Relaxed structures: Im-3m W(111) on P63/mmc Pt2B(0001)

3 cells of W(111) on 7 of Pt2B(0001), with [1-21] along [5-4-10]; the film is strained by +0.0% and +0.0% in the plane and +0.2% along its normal. The learned potential PET-MAD placed the film on the substrate, for up to three pairs of terminations. DFT then relaxed up to 6 Å on each side of the interface, with the rest of the substrate held and the rest of the film rigid, and the same atoms of each slab alone.

The interface (B21Pt42W39), relaxed in r2SCAN+rVV10:
102
Lattice="-1.4616 7.5949 0 -5.8465 -5.0633 0 0 0 40.32" pbc="T T F"
Pt -5.844 -3.38 7.254
Pt -4.383 -0.848 7.254
Pt -1.46 -0.848 7.254
Pt -5.845 1.683 7.254
Pt -2.921 1.683 7.254
Pt -4.383 4.215 7.254
Pt -1.46 4.215 7.254
B -5.842 -1.689 8.596
B -2.918 -1.689 8.596
B -4.38 0.843 8.596
B -1.457 0.843 8.596
B -5.842 3.375 8.596
B -2.918 3.375 8.596
B -1.457 5.906 8.596
Pt -5.843 -3.373 10.049
Pt -4.381 -0.841 10.049
Pt -1.458 -0.841 10.049
Pt -5.843 1.691 10.049
Pt -2.92 1.691 10.049
Pt -4.381 4.222 10.049
Pt -1.458 4.222 10.049
Pt -5.846 -1.688 12.423
Pt -2.923 -1.688 12.423
Pt -4.385 0.844 12.423
Pt -1.462 0.844 12.423
Pt -5.846 3.376 12.423
Pt -2.923 3.375 12.423
Pt -1.462 5.907 12.423
B -5.846 -3.376 13.81
B -4.385 -0.844 13.81
B -1.462 -0.844 13.81
B -5.846 1.688 13.81
B -2.923 1.688 13.81
B -4.385 4.219 13.81
B -1.462 4.219 13.81
Pt -5.846 -1.688 15.196
Pt -2.923 -1.688 15.196
Pt -4.385 0.844 15.196
Pt -1.462 0.844 15.196
Pt -5.846 3.376 15.196
Pt -2.923 3.375 15.196
Pt -1.462 5.907 15.196
Pt -4.435 -0.839 17.483
Pt -2.89 1.64 17.485
Pt -5.811 1.739 17.483
Pt -1.499 -0.867 17.643
Pt -4.33 4.195 17.645
Pt -1.457 4.276 17.638
Pt -5.837 -3.372 17.811
B -4.378 0.847 18.833
B -2.958 -1.718 18.918
B -2.865 3.357 18.919
B -1.463 5.962 18.92
B -5.898 -1.69 18.974
B -1.42 0.804 18.977
B -5.818 3.429 18.98
Pt -4.395 -0.89 20.191
Pt -5.873 1.726 20.189
Pt -2.867 1.698 20.194
Pt -1.514 -0.781 20.501
Pt -4.398 4.138 20.502
Pt -1.375 4.242 20.495
Pt -5.833 -3.353 21.537
W -3.791 -1.664 22.549
W -6.837 1.615 22.549
W -2.483 2.608 22.551
W -6.293 -0.872 23.223
W -1.915 0.051 23.226
W -4.904 3.381 23.227
W -4.368 0.852 24.129
W -2.904 5.073 24.14
W -5.83 -3.367 24.215
W -3.875 -1.674 25.104
W -6.807 1.688 25.104
W -2.43 2.549 25.103
W -6.317 -0.835 26.009
W -1.934 0.013 26.01
W -4.86 3.384 26.012
W -5.832 -3.365 26.919
W -4.37 0.854 26.899
W -2.908 5.074 26.9
W -3.884 -1.676 27.831
W -6.807 1.699 27.831
W -2.422 2.543 27.831
W -6.32 -0.834 28.752
W -1.935 0.01 28.752
W -4.858 3.386 28.752
W -5.832 -3.367 29.663
W -4.37 0.853 29.663
W -2.908 5.072 29.663
W -3.883 -1.679 30.579
W -6.806 1.696 30.579
W -2.421 2.54 30.579
W -6.316 -0.836 31.549
W -1.931 0.008 31.549
W -4.854 3.383 31.549
W -5.831 -3.37 32.337
W -4.369 0.849 32.337
W -2.907 5.069 32.337
W -3.882 -1.679 33.068
W -6.805 1.696 33.068
W -2.42 2.54 33.068

The strained slab of Im-3m W(111) alone (W39), relaxed in r2SCAN+rVV10:
39
Lattice="-1.4616 7.5949 0 -5.8465 -5.0633 0 0 0 24" pbc="T T F"
W -3.881 -1.678 6.805
W -6.804 1.697 6.805
W -2.419 2.541 6.803
W -6.316 -0.835 7.535
W -1.931 0.009 7.535
W -4.854 3.384 7.535
W -5.827 -3.367 8.253
W -4.366 0.852 8.253
W -2.904 5.072 8.253
W -3.884 -1.677 9.292
W -6.807 1.698 9.292
W -2.422 2.542 9.291
W -6.318 -0.834 10.177
W -1.934 0.01 10.178
W -4.857 3.385 10.178
W -5.832 -3.366 11.094
W -4.369 0.854 11.094
W -2.908 5.072 11.094
W -3.885 -1.677 12.031
W -6.808 1.699 12.031
W -2.423 2.543 12.031
W -6.321 -0.834 12.953
W -1.936 0.01 12.953
W -4.859 3.385 12.953
W -5.833 -3.367 13.863
W -4.371 0.852 13.863
W -2.909 5.072 13.863
W -3.884 -1.68 14.78
W -6.807 1.695 14.78
W -2.422 2.539 14.78
W -6.317 -0.837 15.75
W -1.932 0.007 15.75
W -4.855 3.383 15.75
W -5.832 -3.37 16.537
W -4.37 0.849 16.537
W -2.909 5.068 16.537
W -3.883 -1.68 17.268
W -6.806 1.696 17.268
W -2.421 2.539 17.268
